Relaxed structures: P-3m1 BaMg2Bi2(0001) on P4mm BaTiO3(100)

5 cells of BaMg2Bi2(0001) on 6 of BaTiO3(100), with [1-100] along [001]; the film is strained by −1.8% and −4.1% in the plane and +2.2% along its normal. The learned potential PET-MAD placed the film on the substrate, for up to three pairs of terminations. DFT then relaxed up to 6 Å on each side of the interface, with the rest of the substrate held and the rest of the film rigid, and the same atoms of each slab alone.

The interface (45 Ba, 30 Bi, 30 Mg, 90 O and 30 Ti atoms), relaxed in r2SCAN+rVV10:
225
Lattice="0 8.0758 0 -11.9285 -4.0379 0 0 0 56" pbc="T T F"
O -9.947 -2.07 6.536
O -9.947 1.968 6.536
O -5.971 1.968 6.536
O -1.995 1.968 6.536
O -5.971 6.006 6.536
O -1.995 6.006 6.536
Ba -11.919 -4.018 6.581
Ba -11.919 0.02 6.581
Ba -7.943 0.02 6.581
Ba -3.966 0.02 6.581
Ba -7.943 4.058 6.581
Ba -3.966 4.058 6.581
O -7.961 -2.058 8.446
Ti -9.925 -1.963 8.428
Ti -5.949 -1.963 8.428
O -9.943 -0.069 8.438
O -5.966 -0.069 8.438
O -1.99 -0.069 8.438
O -7.961 1.98 8.446
O -3.985 1.98 8.446
O -0.009 1.98 8.446
Ti -9.925 2.074 8.428
Ti -5.949 2.074 8.428
Ti -1.972 2.074 8.428
O -9.943 3.969 8.438
O -5.966 3.969 8.438
O -1.99 3.969 8.438
O -3.985 6.018 8.446
O -0.009 6.018 8.446
Ti -1.972 6.112 8.428
Ba -11.925 -4.024 10.486
O -9.943 -2.065 10.476
Ba -11.925 0.014 10.486
Ba -7.949 0.014 10.486
Ba -3.973 0.014 10.486
O -9.943 1.973 10.476
O -5.966 1.972 10.476
O -1.99 1.972 10.476
Ba -7.949 4.052 10.486
Ba -3.973 4.052 10.486
O -5.966 6.01 10.476
O -1.99 6.01 10.476
O -7.952 -2.063 12.446
Ti -9.94 -1.951 12.446
Ti -5.964 -1.951 12.446
O -9.94 -0.085 12.446
O -5.964 -0.085 12.446
O -1.988 -0.085 12.446
O -7.952 1.974 12.446
O -3.976 1.974 12.446
O 0 1.974 12.446
Ti -9.94 2.087 12.446
Ti -5.964 2.087 12.446
Ti -1.988 2.087 12.446
O -9.94 3.953 12.446
O -5.964 3.953 12.446
O -1.988 3.953 12.446
O -3.976 6.012 12.446
O 0 6.012 12.446
Ti -1.988 6.125 12.446
O -9.94 -2.063 14.434
Ba -7.952 0.013 14.434
Ba -3.976 0.013 14.434
Ba 0 0.013 14.434
O -9.94 1.974 14.434
O -5.964 1.974 14.434
O -1.988 1.974 14.434
Ba -7.952 4.051 14.434
Ba -3.976 4.051 14.434
Ba 0 4.051 14.434
O -5.964 6.012 14.434
O -1.988 6.012 14.434
O -7.952 -2.063 16.422
Ti -9.94 -1.951 16.422
Ti -5.964 -1.951 16.422
O -9.94 -0.085 16.422
O -5.964 -0.085 16.422
O -1.988 -0.085 16.422
O -7.952 1.974 16.422
O -3.976 1.974 16.422
O 0 1.974 16.422
Ti -9.94 2.087 16.422
Ti -5.964 2.087 16.422
Ti -1.988 2.087 16.422
O -9.94 3.953 16.422
O -5.964 3.953 16.422
O -1.988 3.953 16.422
O -3.976 6.012 16.422
O 0 6.012 16.422
Ti -1.988 6.125 16.422
O -9.94 -2.063 18.41
Ba -7.952 0.013 18.41
Ba -3.976 0.013 18.41
Ba 0 0.013 18.41
O -9.94 1.974 18.41
O -5.964 1.974 18.41
O -1.988 1.974 18.41
Ba -7.952 4.051 18.41
Ba -3.976 4.051 18.41
Ba 0 4.051 18.41
O -5.964 6.012 18.41
O -1.988 6.012 18.41
O -11.916 -2.063 20.401
O -7.934 -2.087 20.409
Ti -9.978 -1.956 20.384
Ti -5.996 -1.971 20.363
O -9.934 -0.089 20.404
O -5.968 -0.108 20.399
O -1.98 -0.105 20.403
O -11.921 1.957 20.408
O -7.942 1.979 20.399
O -3.965 1.976 20.385
Ti -9.945 2.084 20.378
Ti -5.98 2.101 20.354
Ti -2.011 2.099 20.365
O -9.945 3.946 20.415
O -5.96 3.961 20.411
O -1.986 3.963 20.408
O -3.962 5.997 20.418
Ti -1.987 6.108 20.365
Ba -3.986 -0.07 22.316
O -5.935 1.987 22.343
O -9.927 -2.031 22.405
Ba -7.967 -0.062 22.356
O -9.919 1.99 22.412
O -1.966 2.002 22.35
Ba -0.02 4.039 22.43
Ba -4.001 4.094 22.432
Ba -0.023 8.014 22.398
Ba -7.995 4.04 22.459
O -5.973 6.024 22.485
O -1.935 6.026 22.483
O -3.959 2.096 24.133
O -7.82 1.922 24.231
Ti -5.982 1.89 24.198
Ti -2.154 1.909 24.224
Ti -10.17 -2.123 24.341
Ti -9.893 1.859 24.341
O -0.062 1.976 24.27
Ti -6.096 5.974 24.438
Ti -2.048 5.954 24.445
O -7.929 -1.806 24.519
O -9.863 0.032 24.453
O -5.716 0.076 24.472
O -2.173 0.087 24.462
O -11.74 2.189 24.549
O -9.973 4.139 24.458
O -6.048 4.074 24.547
O -1.872 4.079 24.538
O -3.898 6.112 24.51
Mg -3.98 -0.261 25.737
Mg -8.435 -0.412 26.011
Mg -11.333 3.659 26.034
Mg -6.302 3.767 26.546
Mg -1.312 3.758 26.476
Bi -10.841 -1.763 27.333
Bi -8.796 2.287 27.252
Bi -3.812 2.258 27.294
Bi -6.107 -1.652 27.427
Bi -1.671 6.419 27.389
Ba -6.263 1.016 29.526
Ba -11.034 0.972 29.559
Ba -1.43 0.994 29.551
Ba -8.594 4.994 29.576
Ba -3.847 4.976 29.627
Bi -8.619 -0.346 31.826
Bi -3.848 -0.346 31.826
Bi -11.004 3.692 31.826
Bi -6.233 3.692 31.826
Bi -1.462 3.692 31.826
Mg -11.005 -1.676 32.808
Mg -6.234 -1.676 32.808
Mg -8.619 2.362 32.808
Mg -3.848 2.362 32.808
Mg -1.462 6.4 32.808
Mg -8.619 -0.368 34.788
Mg -3.848 -0.368 34.788
Mg -11.005 3.67 34.788
Mg -6.234 3.67 34.788
Mg -1.462 3.67 34.788
Bi -11.004 -1.697 35.772
Bi -6.233 -1.697 35.772
Bi -8.619 2.341 35.772
Bi -3.847 2.341 35.772
Bi -1.462 6.379 35.772
Ba -11.005 0.998 38.013
Ba -6.233 0.998 38.013
Ba -1.462 0.998 38.013
Ba -8.619 5.035 38.013
Ba -3.848 5.035 38.013
Bi -8.619 -0.346 40.255
Bi -3.848 -0.346 40.255
Bi -11.004 3.692 40.255
Bi -6.233 3.692 40.255
Bi -1.462 3.692 40.255
Mg -11.005 -1.676 41.237
Mg -6.234 -1.676 41.237
Mg -8.619 2.362 41.237
Mg -3.848 2.362 41.237
Mg -1.462 6.4 41.237
Mg -8.619 -0.368 43.217
Mg -3.848 -0.368 43.217
Mg -11.005 3.67 43.217
Mg -6.234 3.67 43.217
Mg -1.462 3.67 43.217
Bi -11.004 -1.697 44.201
Bi -6.233 -1.697 44.201
Bi -8.619 2.341 44.201
Bi -3.847 2.341 44.201
Bi -1.462 6.379 44.201
Ba -11.002 1.017 46.457
Ba -6.231 1.017 46.457
Ba -1.46 1.017 46.457
Ba -8.617 5.055 46.457
Ba -3.845 5.055 46.457
Bi -8.619 -0.323 48.802
Bi -3.848 -0.323 48.802
Bi -11.005 3.715 48.802
Bi -6.234 3.715 48.802
Bi -1.462 3.715 48.802
Mg -11.007 -1.646 49.458
Mg -6.236 -1.646 49.458
Mg -8.621 2.392 49.458
Mg -3.85 2.392 49.458
Mg -1.464 6.43 49.458

The strained slab of P-3m1 BaMg2Bi2(0001) alone (15 Ba, 30 Bi and 30 Mg atoms), relaxed in r2SCAN+rVV10:
75
Lattice="0 8.0758 0 -11.9285 -4.0379 0 0 0 36" pbc="T T F"
Mg -8.625 -0.354 6.555
Mg -3.854 -0.354 6.556
Mg -11.013 3.684 6.555
Mg -6.24 3.685 6.554
Mg -1.468 3.685 6.555
Bi -11.009 -1.68 7.209
Bi -6.238 -1.68 7.215
Bi -8.624 2.358 7.207
Bi -3.852 2.358 7.208
Bi -1.466 6.396 7.214
Ba -11.009 1.02 9.559
Ba -6.238 1.021 9.558
Ba -1.467 1.021 9.558
Ba -8.625 5.058 9.559
Ba -3.852 5.058 9.56
Bi -8.62 -0.302 11.814
Bi -3.849 -0.302 11.814
Bi -11.006 3.736 11.814
Bi -6.235 3.736 11.814
Bi -1.464 3.736 11.814
Mg -11.007 -1.631 12.796
Mg -6.235 -1.631 12.796
Mg -8.621 2.407 12.796
Mg -3.85 2.407 12.796
Mg -1.464 6.445 12.796
Mg -8.621 -0.323 14.776
Mg -3.85 -0.323 14.776
Mg -11.007 3.715 14.776
Mg -6.235 3.715 14.776
Mg -1.464 3.715 14.776
Bi -11.006 -1.652 15.76
Bi -6.235 -1.652 15.76
Bi -8.62 2.385 15.76
Bi -3.849 2.385 15.76
Bi -1.463 6.423 15.76
Ba -11.006 1.042 18.001
Ba -6.235 1.042 18.001
Ba -1.464 1.042 18.001
Ba -8.621 5.08 18.001
Ba -3.849 5.08 18.001
Bi -8.62 -0.302 20.243
Bi -3.849 -0.302 20.243
Bi -11.006 3.736 20.243
Bi -6.235 3.736 20.243
Bi -1.464 3.736 20.243
Mg -11.007 -1.631 21.225
Mg -6.235 -1.631 21.225
Mg -8.621 2.407 21.225
Mg -3.85 2.407 21.225
Mg -1.464 6.445 21.225
Mg -8.621 -0.323 23.205
Mg -3.85 -0.323 23.205
Mg -11.007 3.715 23.205
Mg -6.235 3.715 23.205
Mg -1.464 3.715 23.205
Bi -11.006 -1.652 24.189
Bi -6.235 -1.652 24.189
Bi -8.62 2.385 24.189
Bi -3.849 2.385 24.189
Bi -1.463 6.423 24.189
Ba -11.004 1.061 26.445
Ba -6.233 1.061 26.445
Ba -1.461 1.061 26.445
Ba -8.618 5.099 26.445
Ba -3.847 5.099 26.445
Bi -8.621 -0.278 28.79
Bi -3.85 -0.278 28.79
Bi -11.007 3.76 28.79
Bi -6.236 3.76 28.79
Bi -1.464 3.76 28.79
Mg -11.009 -1.601 29.446
Mg -6.237 -1.601 29.446
Mg -8.623 2.436 29.446
Mg -3.852 2.436 29.446
Mg -1.466 6.474 29.446

The interface (45 Ba, 30 Bi, 30 Mg, 90 O and 30 Ti atoms), relaxed in r2SCAN+rVV10:
225
Lattice="0 8.0758 0 -11.9285 -4.0379 0 0 0 57.6" pbc="T T F"
O -11.832 -2.109 7.094
O -7.856 -2.109 7.094
O -9.893 -0.151 7.116
O -5.917 -0.151 7.116
O -1.941 -0.151 7.116
O -11.832 1.929 7.094
O -7.856 1.929 7.094
O -3.88 1.929 7.094
O -9.893 3.887 7.116
O -5.917 3.887 7.116
O -1.941 3.887 7.116
O -3.88 5.967 7.094
Ti -10.016 -1.942 7.226
Ti -6.04 -1.942 7.226
Ti -10.016 2.096 7.226
Ti -6.04 2.096 7.226
Ti -2.064 2.096 7.226
Ti -2.064 6.134 7.226
Ba -7.971 0.009 9.027
Ba -3.995 0.009 9.027
Ba -0.019 0.009 9.027
Ba -7.971 4.047 9.027
Ba -3.995 4.047 9.027
Ba -0.019 4.047 9.027
O -9.918 -2.072 9.106
O -9.918 1.966 9.106
O -5.942 1.966 9.106
O -1.965 1.966 9.106
O -5.942 6.004 9.106
O -1.965 6.004 9.106
O -11.88 -2.076 11.094
O -7.904 -2.076 11.094
Ti -10.009 -1.937 11.111
Ti -6.033 -1.937 11.111
O -9.921 -0.103 11.096
O -5.945 -0.103 11.096
O -1.969 -0.103 11.096
O -11.88 1.962 11.094
O -7.904 1.962 11.094
O -3.928 1.962 11.094
Ti -10.009 2.101 11.111
Ti -6.033 2.101 11.111
Ti -2.057 2.101 11.111
O -9.921 3.935 11.096
O -5.945 3.935 11.096
O -1.969 3.935 11.096
O -3.928 6 11.094
Ti -2.057 6.139 11.111
O -9.94 -2.063 13.079
Ba -7.952 0.013 13.079
Ba -3.976 0.013 13.079
Ba 0 0.013 13.079
O -9.94 1.974 13.079
O -5.964 1.974 13.079
O -1.988 1.974 13.079
Ba -7.952 4.051 13.079
Ba -3.976 4.051 13.079
Ba 0 4.051 13.079
O -5.964 6.012 13.079
O -1.988 6.012 13.079
O -7.952 -2.063 15.067
Ti -9.94 -1.951 15.067
Ti -5.964 -1.951 15.067
O -9.94 -0.085 15.067
O -5.964 -0.085 15.067
O -1.988 -0.085 15.067
O -7.952 1.974 15.067
O -3.976 1.974 15.067
O 0 1.974 15.067
Ti -9.94 2.087 15.067
Ti -5.964 2.087 15.067
Ti -1.988 2.087 15.067
O -9.94 3.953 15.067
O -5.964 3.953 15.067
O -1.988 3.953 15.067
O -3.976 6.012 15.067
O 0 6.012 15.067
Ti -1.988 6.125 15.067
O -9.94 -2.063 17.055
Ba -7.952 0.013 17.055
Ba -3.976 0.013 17.055
Ba 0 0.013 17.055
O -9.94 1.974 17.055
O -5.964 1.974 17.055
O -1.988 1.974 17.055
Ba -7.952 4.051 17.055
Ba -3.976 4.051 17.055
Ba 0 4.051 17.055
O -5.964 6.012 17.055
O -1.988 6.012 17.055
O -7.952 -2.063 19.044
Ti -9.94 -1.951 19.044
Ti -5.964 -1.951 19.044
O -9.94 -0.085 19.044
O -5.964 -0.085 19.044
O -1.988 -0.085 19.044
O -7.952 1.974 19.044
O -3.976 1.974 19.044
O 0 1.974 19.044
Ti -9.94 2.087 19.044
Ti -5.964 2.087 19.044
Ti -1.988 2.087 19.044
O -9.94 3.953 19.044
O -5.964 3.953 19.044
O -1.988 3.953 19.044
O -3.976 6.012 19.044
O 0 6.012 19.044
Ti -1.988 6.125 19.044
Ba -7.956 0.027 21.006
Ba -3.982 0.017 21.019
Ba -0.003 0.01 21.021
O -9.952 1.971 20.973
O -5.947 1.971 20.974
Ba -7.955 4.044 21.007
Ba -3.979 4.051 21.022
Ba -0.001 4.059 21.02
O -9.936 -2.067 21.059
O -1.969 1.975 21.054
O -5.963 6.009 21.059
O -2.001 6.014 21.053
O -7.948 2.016 22.936
Ti -9.954 -1.968 23.027
Ti -5.993 -1.969 23.03
O -9.92 -0.107 22.998
O -5.98 -0.107 22.997
O -3.949 1.999 22.993
Ti -9.929 2.111 23.042
Ti -6.011 2.11 23.039
O -9.935 4.008 23.043
O -5.962 4.007 23.041
O -0.008 6.037 22.995
O -11.916 -2.063 23.094
O -7.939 -2.079 23.108
O -1.988 -0.083 23.072
Ti -2.038 2.092 23.057
O -1.979 3.951 23.072
O -3.955 6.013 23.096
Ti -1.972 6.131 23.061
O -9.897 1.94 24.834
O -5.993 1.94 24.831
Ba -11.863 0.015 24.885
Ba -7.957 0.037 24.927
Ba -4.051 0.014 24.885
Ba -11.893 -4.011 24.957
Ba -7.96 4.051 25.033
Ba -4.023 4.061 24.953
O -9.959 -2.015 25.138
O -2.111 1.954 25.089
O -1.857 5.995 25.091
O -5.937 6.06 25.136
Mg -2.425 1.926 27.089
Mg -1.549 5.965 27.092
Mg -10.117 -1.963 27.183
Mg -5.785 6.114 27.182
Mg -7.951 2.178 28.075
Bi -10.475 3.444 28.228
Bi -5.429 3.445 28.23
Bi -3.394 -0.489 28.32
Bi -0.581 3.546 28.32
Bi -7.952 -0.588 28.442
Ba -0.803 0.773 30.556
Ba -7.952 4.841 30.621
Ba -3.171 4.811 30.558
Ba -10.353 0.813 30.666
Ba -5.55 0.812 30.667
Bi -10.337 -1.918 32.847
Bi -7.951 2.12 32.847
Bi -3.18 2.12 32.847
Bi -5.566 6.158 32.847
Bi -0.794 6.158 32.847
Mg -7.952 -0.589 33.829
Mg -3.18 -0.589 33.829
Mg -10.338 3.449 33.829
Mg -5.566 3.449 33.829
Mg -0.795 3.449 33.829
Mg -10.338 -1.897 35.809
Mg -7.952 2.141 35.809
Mg -3.18 2.141 35.809
Mg -5.566 6.179 35.809
Mg -0.795 6.179 35.809
Bi -7.951 -0.567 36.792
Bi -3.18 -0.567 36.792
Bi -10.337 3.47 36.792
Bi -5.566 3.471 36.792
Bi -0.794 3.47 36.792
Ba -10.337 0.776 39.034
Ba -5.566 0.776 39.034
Ba -0.794 0.776 39.034
Ba -7.951 4.814 39.034
Ba -3.18 4.814 39.034
Bi -10.337 -1.918 41.276
Bi -7.951 2.12 41.276
Bi -3.18 2.12 41.276
Bi -5.566 6.158 41.276
Bi -0.794 6.158 41.276
Mg -7.952 -0.589 42.258
Mg -3.18 -0.589 42.258
Mg -10.338 3.449 42.258
Mg -5.566 3.449 42.258
Mg -0.795 3.449 42.258
Mg -10.338 -1.897 44.238
Mg -7.952 2.141 44.238
Mg -3.18 2.141 44.238
Mg -5.566 6.179 44.238
Mg -0.795 6.179 44.238
Bi -7.951 -0.567 45.222
Bi -3.18 -0.567 45.222
Bi -10.337 3.47 45.222
Bi -5.566 3.471 45.222
Bi -0.794 3.47 45.222
Ba -10.335 0.757 47.478
Ba -5.563 0.757 47.478
Ba -0.792 0.757 47.478
Ba -7.949 4.795 47.478
Ba -3.178 4.795 47.478
Bi -10.338 -1.942 49.823
Bi -7.952 2.096 49.823
Bi -3.181 2.096 49.823
Bi -5.566 6.134 49.823
Bi -0.795 6.134 49.823
Mg -7.954 -0.618 50.479
Mg -3.183 -0.618 50.479
Mg -10.34 3.42 50.479
Mg -5.568 3.42 50.479
Mg -0.797 3.42 50.479
